Relaxed structures from a DFT study of an O vacancy in amorphous InGaZnO4

They can include metastable forms and reference structures, such as a clean host or a free molecule. Learned potentials proposed many of the starting structures, and made any amorphous part.

A periodic cell (Ga24In24O95Zn24), relaxed in HSE06:
167
Lattice="12.747 0 0 0 12.747 0 0 0 12.747" pbc="T T T"
In 8.747 1.785 0.132
O 6.833 2.877 0.076
O 2.863 4.465 0.054
In 7.104 10.17 0.134
O 10.006 3.442 0.22
O 3.868 7.201 0.188
O 10.479 6.937 0.31
O 8.255 12.213 0.281
O 6.707 5.612 0.368
O 6.342 8.269 0.382
Zn 5.071 2.047 0.488
Ga 10.04 11.455 0.553
In 3.351 11.636 0.648
O 11.238 0.134 0.651
O 9.126 9.631 0.689
In 0.012 3.138 0.762
O 1.498 12.595 1.116
O 1.069 6.716 1.176
O 12.381 10.359 1.321
Zn 3.577 8.742 1.39
O 3.949 0.796 1.507
Zn 7.051 7.04 1.647
Zn 6.702 4.184 1.787
Zn 3.308 3.977 1.855
O 1.689 2.916 2.014
Zn 10.089 3.986 2.057
Ga 10.385 6.942 2.123
Zn 12.397 12.27 2.146
O 8.247 1.652 2.171
O 5.059 3.217 2.169
Ga 2.144 1.155 2.329
O 11.512 2.667 2.37
O 7.043 10.322 2.372
O 3.857 10.436 2.417
O 9.673 11.431 2.542
In 7.811 12.421 2.468
O 11.243 5.461 2.688
O 8.596 7.252 2.717
In 8.998 9.383 2.849
O 8.309 4.355 2.917
O 3.41 7.711 3.021
O 10.973 8.456 2.969
Ga 12.398 9.59 2.968
Zn 5.061 1.554 3.238
O 6.193 6.084 3.227
In 1.475 6.842 3.204
Ga 5.463 10.613 3.292
O 0.559 0.853 3.428
O 2.974 5.118 3.503
O 5.92 12.423 3.583
Ga 4.452 6.366 3.709
O 1.124 8.887 3.817
O 12.013 11.112 3.937
O 3.183 1.592 3.97
Ga 11.92 2.164 4.081
In 8.433 2.498 4.097
Ga 7.978 5.828 4.163
Zn 2.972 9.638 4.324
O 8.381 0.231 4.577
In 10.111 11.742 4.631
O 5.088 9.542 4.721
O 6.469 2.016 4.805
O 10.23 3.322 4.812
In 2.309 3.463 4.759
In 11.386 5.29 4.752
O 0.383 6.492 4.937
O 9.107 9.768 4.886
Zn 0.426 12.344 4.895
O 0.232 3.473 4.988
O 9.604 6.369 5.023
O 2.365 11.576 5.003
O 11.238 0.791 5.133
Ga 6.647 0.195 5.372
Ga 3.23 0.397 5.402
O 7.56 4.534 5.546
O 4.448 6.857 5.461
O 4.03 3.576 5.913
Zn 5.901 3.557 5.86
O 7.269 7.217 5.866
Ga 5.665 8.207 5.86
In 9.21 8.121 6.137
In 0.357 8.273 6.078
O 4.862 12.698 6.054
O 2.377 9.13 6.473
O 2.239 1.387 6.597
Zn 3.756 5.52 6.63
Zn 9.622 3.801 6.673
O 10.217 11.576 6.747
Zn 1.854 10.932 6.817
O 0.175 12.059 6.821
O 1.935 4.442 6.894
O 11.414 4.91 6.888
Ga 0.192 3.837 7.026
Ga 7.287 5.675 7.116
Zn 11.822 10.386 7.058
O 7.142 12.212 7.083
In 10.918 0.804 7.281
O 5.61 4.976 7.444
O 9.338 2.077 7.594
O 12.542 2.129 7.586
O 5.499 8.823 7.565
Ga 8.624 11.311 7.668
O 8.362 9.482 7.806
In 3.195 2.862 7.874
O 10.175 7.324 7.886
Ga 1.067 0.635 7.957
O 8.652 4.785 8.069
In 5.239 12.381 8.063
O 3.395 6.82 8.211
In 3.563 8.925 8.206
O 0.331 7.187 8.328
O 4.775 1.655 8.432
O 2.223 11.94 8.439
Ga 11.598 6.015 8.457
O 7.053 6.833 8.779
O 0.192 4.48 8.942
Zn 9.957 9.014 8.928
O 11.647 9.966 9.006
In 1.797 5.777 9.131
O 11.939 0.33 9.228
In 5.093 6.014 9.185
O 4.626 10.734 9.187
O 1.8 1.834 9.303
In 6.8 8.902 9.303
O 9.385 11.723 9.284
O 3.411 4.379 9.365
In 8.784 2.809 9.47
In 8.917 6.307 9.593
Zn 0.247 8.589 9.722
O 2.156 9.38 9.739
In 12.573 2.503 9.872
O 6.773 3.241 10.001
Ga 11.233 11.535 10.012
O 6.13 0.13 10.106
Ga 5.587 1.896 10.065
Ga 2.067 11.224 10.122
O 10.707 3.179 10.181
O 10.9 6.006 10.189
O 8.89 8.287 10.405
O 5.061 7.918 10.47
O 6.958 10.449 10.737
Zn 8.103 12.242 10.655
Ga 5.195 11.419 10.843
O 8.707 1.293 10.918
O 8.652 4.805 11.025
O 1.976 6.739 10.995
Zn 2.523 1.333 11.061
O 5.397 5.298 11.092
O 0.463 11.364 11.061
Zn 3.792 4.078 11.214
Zn 3.164 8.405 11.231
O 3.237 12.204 11.194
O 4.293 2.185 11.403
Ga 10.558 4.498 11.48
Ga 6.978 4.324 11.64
O 12.347 8.395 11.557
O 10.525 10.822 11.577
O 0.668 1.907 11.816
In 10.254 8.694 11.934
Ga 5.528 6.925 12.136
O 12.313 4.687 12.232
Zn 0.115 0.078 12.323
Zn 12.358 6.62 12.491
Zn 0.586 9.845 12.501
Ga 2.335 6.179 12.711
O 2.562 9.689 12.68
O 5.274 11.21 12.652

A periodic cell (Ga24In24O95Zn24), relaxed in r2SCAN:
167
Lattice="12.747 0 0 0 12.747 0 0 0 12.747" pbc="T T T"
O 2.618 4.366 0.025
In 8.65 1.747 0.058
O 6.806 2.925 0.059
In 7.086 10.223 0.15
O 9.909 3.409 0.196
O 3.811 7.031 0.205
O 6.781 5.74 0.318
O 10.418 6.964 0.291
O 8.255 12.306 0.341
Zn 5.09 2.051 0.486
Ga 9.987 11.521 0.51
O 6.015 8.391 0.554
O 11.326 0.039 0.653
O 9.118 9.691 0.651
In 3.397 11.655 0.674
In 0.157 3.212 0.819
O 0.989 6.741 1.112
O 1.548 12.592 1.168
Zn 3.952 8.729 1.295
O 3.969 0.851 1.52
O 12.613 10.269 1.465
Zn 6.981 7.148 1.679
Zn 3.377 4.048 1.774
Zn 6.742 4.25 1.77
Zn 10.083 3.945 2.017
Ga 10.351 6.941 2.112
O 8.197 1.756 2.165
O 1.766 2.979 2.219
O 5.087 3.285 2.152
Zn 12.393 12.175 2.203
O 11.569 2.688 2.35
Ga 2.167 1.146 2.379
O 7.066 10.366 2.365
O 3.91 10.464 2.418
O 9.709 11.483 2.547
In 7.846 12.499 2.502
O 11.238 5.45 2.62
O 8.566 7.308 2.701
In 9.012 9.441 2.849
O 8.333 4.439 2.895
O 3.449 7.821 2.974
O 10.952 8.449 2.968
In 1.519 6.877 3.106
Ga 12.397 9.542 3.131
Zn 5.07 1.598 3.236
O 6.19 6.122 3.213
Ga 5.511 10.653 3.323
O 0.552 0.831 3.438
O 3.018 5.212 3.4
O 5.932 12.465 3.583
Ga 4.465 6.461 3.702
O 3.2 1.545 3.982
O 1.127 8.818 3.989
O 11.968 11.105 3.996
Ga 11.897 2.139 4.076
In 8.373 2.588 4.114
Zn 2.984 9.666 4.147
Ga 7.997 5.912 4.171
In 2.28 3.483 4.531
O 8.379 0.333 4.598
In 11.399 5.245 4.692
O 5.099 9.561 4.724
In 10.04 11.733 4.726
O 6.391 2.055 4.811
O 10.259 3.314 4.783
O 0.501 6.292 4.852
O 8.979 9.851 4.875
Zn 0.377 12.349 4.931
O 0.247 3.423 5.016
O 9.663 6.389 4.997
O 2.316 11.502 5.003
O 11.247 0.771 5.162
Ga 6.612 0.217 5.372
Ga 3.156 0.355 5.403
O 7.58 4.534 5.499
O 4.458 6.935 5.467
Zn 5.844 3.594 5.846
O 3.928 3.652 5.812
O 7.342 7.236 5.845
Ga 5.75 8.253 5.862
O 4.789 12.687 6.024
In 0.559 7.925 6.144
In 9.471 8.2 6.103
O 11.532 8.948 6.161
O 2.163 1.344 6.604
Zn 9.624 3.842 6.638
Zn 3.762 5.541 6.573
O 2.239 9.073 6.663
Zn 1.82 10.901 6.834
O 0.147 12.019 6.85
O 11.427 4.909 6.87
O 10.069 11.695 6.919
Ga 0.185 3.809 7.01
O 1.901 4.523 7.033
O 7.038 12.141 7.002
Ga 7.312 5.702 7.08
Zn 11.668 10.535 7.18
In 10.858 0.868 7.292
O 5.626 4.947 7.371
O 9.27 2.126 7.547
O 12.507 2.121 7.641
O 5.549 8.903 7.567
In 3.15 2.853 7.804
O 8.475 9.488 7.838
Ga 8.492 11.398 7.93
Ga 1.025 0.608 8
O 10.161 7.217 8
In 5.175 12.342 8.028
O 8.644 4.777 8.054
O 3.452 6.783 8.199
O 0.336 7.157 8.273
In 3.615 8.885 8.255
O 4.734 1.661 8.365
Ga 11.584 5.958 8.509
O 2.194 11.923 8.457
O 7.025 6.792 8.779
Zn 10.034 8.964 8.928
O 0.132 4.475 8.992
In 1.822 5.698 9.054
O 11.717 9.941 9.086
In 5.112 5.892 9.195
O 11.947 0.272 9.284
O 1.78 1.832 9.32
In 6.883 8.882 9.293
O 4.49 10.745 9.261
In 8.726 2.861 9.429
O 3.446 4.32 9.37
In 8.922 6.304 9.6
Zn 0.326 8.492 9.76
O 2.168 9.325 9.776
In 12.572 2.514 9.931
O 6.081 0.142 10.031
Ga 5.53 1.911 10.006
O 6.699 3.278 9.954
Ga 2.236 11.167 10.129
Zn 8.138 12.275 10.148
O 10.674 3.138 10.179
Ga 11.697 11.446 10.229
O 10.916 5.997 10.287
O 8.872 8.291 10.413
O 5.08 7.862 10.503
O 8.648 1.236 10.803
O 6.919 10.421 10.754
O 1.931 6.728 10.92
Ga 5.231 11.446 10.863
O 8.621 4.755 10.974
Zn 2.534 1.329 11.057
Zn 3.699 4.036 11.244
O 5.307 5.233 11.158
Zn 3.207 8.341 11.226
O 0.606 11.329 11.16
O 3.264 12.234 11.239
O 4.29 2.175 11.406
Ga 10.527 4.447 11.493
O 10.438 10.895 11.459
Ga 6.939 4.339 11.609
O 12.371 8.425 11.589
O 0.727 1.919 11.877
In 10.258 8.735 11.917
O 12.289 4.658 12.245
Ga 5.491 6.899 12.159
Zn 0.238 0.095 12.422
Zn 12.263 6.595 12.437
Ga 2.225 6.143 12.645
Zn 0.753 9.686 12.653
O 2.724 9.652 12.663
O 5.34 11.365 12.688

A periodic cell (Ga24In24O95Zn24), relaxed in HSE06:
167
Lattice="12.747 0 0 0 12.747 0 0 0 12.747" pbc="T T T"
O 2.662 4.378 0.021
In 8.629 1.759 0.061
O 6.797 2.928 0.052
In 7.07 10.212 0.143
O 9.882 3.412 0.197
O 3.809 7.041 0.18
O 6.763 5.733 0.315
O 10.42 6.997 0.309
O 8.254 12.325 0.346
Zn 5.073 2.052 0.483
Ga 9.973 11.533 0.498
O 6.018 8.382 0.552
O 9.104 9.71 0.637
O 11.337 0.012 0.659
In 3.406 11.652 0.669
In 0.151 3.192 0.808
O 1.005 6.715 1.132
O 1.57 12.6 1.155
Zn 3.95 8.724 1.29
O 3.978 0.836 1.538
O 12.669 10.26 1.496
Zn 6.973 7.128 1.682
Zn 3.356 4.043 1.796
Zn 6.739 4.233 1.758
Zn 10.084 3.955 2.013
O 5.076 3.279 2.142
Ga 10.334 6.956 2.126
O 8.177 1.75 2.162
O 1.754 2.963 2.181
Zn 12.412 12.155 2.197
O 11.573 2.696 2.343
Ga 2.173 1.149 2.375
O 7.064 10.372 2.354
O 3.924 10.461 2.416
O 9.696 11.481 2.545
In 7.847 12.497 2.498
O 11.207 5.465 2.637
O 8.556 7.325 2.702
In 9.005 9.451 2.84
O 8.317 4.434 2.902
O 3.443 7.797 2.965
O 10.942 8.471 2.954
In 1.521 6.872 3.121
Ga 12.398 9.538 3.147
Zn 5.068 1.604 3.244
O 6.185 6.13 3.233
Ga 5.519 10.651 3.327
O 0.557 0.824 3.426
O 3.009 5.199 3.435
O 5.946 12.458 3.589
Ga 4.458 6.457 3.717
O 3.19 1.568 3.991
O 1.132 8.811 3.993
O 11.96 11.101 4.002
Ga 11.915 2.139 4.059
In 8.381 2.578 4.096
Zn 2.978 9.682 4.116
Ga 7.988 5.905 4.176
O 8.386 0.334 4.584
In 2.294 3.489 4.59
In 11.38 5.25 4.697
O 5.107 9.555 4.721
In 10.039 11.736 4.713
O 6.413 2.062 4.811
O 10.246 3.319 4.776
O 0.471 6.312 4.849
O 8.998 9.849 4.862
Zn 0.375 12.349 4.922
O 0.257 3.416 5.007
O 9.653 6.401 4.99
O 2.33 11.516 5.007
O 11.243 0.782 5.143
Ga 6.621 0.225 5.362
Ga 3.164 0.369 5.408
O 7.584 4.55 5.52
O 4.454 6.935 5.474
O 3.95 3.644 5.847
Zn 5.865 3.594 5.867
O 7.34 7.247 5.864
Ga 5.745 8.252 5.869
O 4.797 12.716 6.028
In 9.474 8.205 6.093
In 0.55 7.922 6.157
O 11.532 8.941 6.178
O 2.17 1.342 6.616
Zn 9.604 3.847 6.635
Zn 3.781 5.54 6.598
O 2.205 9.072 6.702
Zn 1.822 10.911 6.827
O 0.144 12.022 6.835
O 11.428 4.901 6.862
O 10.068 11.71 6.899
Ga 0.181 3.802 7.006
O 1.899 4.494 7.009
O 7.041 12.144 6.987
Ga 7.319 5.72 7.094
Zn 11.659 10.545 7.177
In 10.858 0.874 7.266
O 5.636 4.976 7.393
O 9.291 2.134 7.564
O 12.502 2.114 7.632
O 5.534 8.88 7.58
In 3.147 2.846 7.822
O 8.48 9.492 7.83
Ga 8.497 11.4 7.916
Ga 1.014 0.601 7.998
O 10.159 7.207 7.989
In 5.199 12.359 8.021
O 8.643 4.785 8.065
O 3.437 6.786 8.213
O 0.333 7.142 8.277
In 3.605 8.886 8.257
O 4.727 1.656 8.386
Ga 11.581 5.95 8.5
O 2.156 11.913 8.466
O 7.04 6.804 8.798
Zn 10.04 8.95 8.915
O 0.139 4.464 8.976
In 1.816 5.692 9.06
O 11.716 9.939 9.08
In 5.112 5.931 9.196
O 4.485 10.773 9.227
O 11.944 0.265 9.271
O 1.769 1.83 9.315
In 6.9 8.881 9.276
In 8.744 2.863 9.437
O 3.435 4.329 9.359
In 8.932 6.304 9.604
Zn 0.329 8.489 9.767
O 2.181 9.325 9.786
In 12.568 2.502 9.914
O 6.09 0.134 10.032
Ga 5.542 1.901 10.014
O 6.721 3.253 9.961
Ga 2.227 11.166 10.131
Zn 8.162 12.308 10.13
O 10.686 3.126 10.193
Ga 11.698 11.441 10.219
O 10.914 5.97 10.271
O 8.903 8.287 10.411
O 5.073 7.851 10.501
O 8.657 1.257 10.816
O 6.889 10.374 10.752
Ga 5.236 11.43 10.84
O 1.915 6.713 10.925
Zn 2.535 1.322 11.043
O 8.624 4.761 10.974
O 5.331 5.236 11.132
Zn 3.725 4.044 11.23
Zn 3.203 8.33 11.232
O 0.599 11.329 11.155
O 3.259 12.227 11.235
O 4.291 2.175 11.399
Ga 10.528 4.436 11.495
O 10.446 10.898 11.458
Ga 6.945 4.336 11.599
O 12.364 8.428 11.596
O 0.711 1.92 11.863
In 10.257 8.747 11.922
Ga 5.492 6.898 12.152
O 12.267 4.659 12.281
Zn 0.243 0.094 12.424
Zn 12.257 6.601 12.477
Ga 2.231 6.137 12.647
Zn 0.754 9.69 12.654
O 2.728 9.657 12.668
O 5.334 11.354 12.666
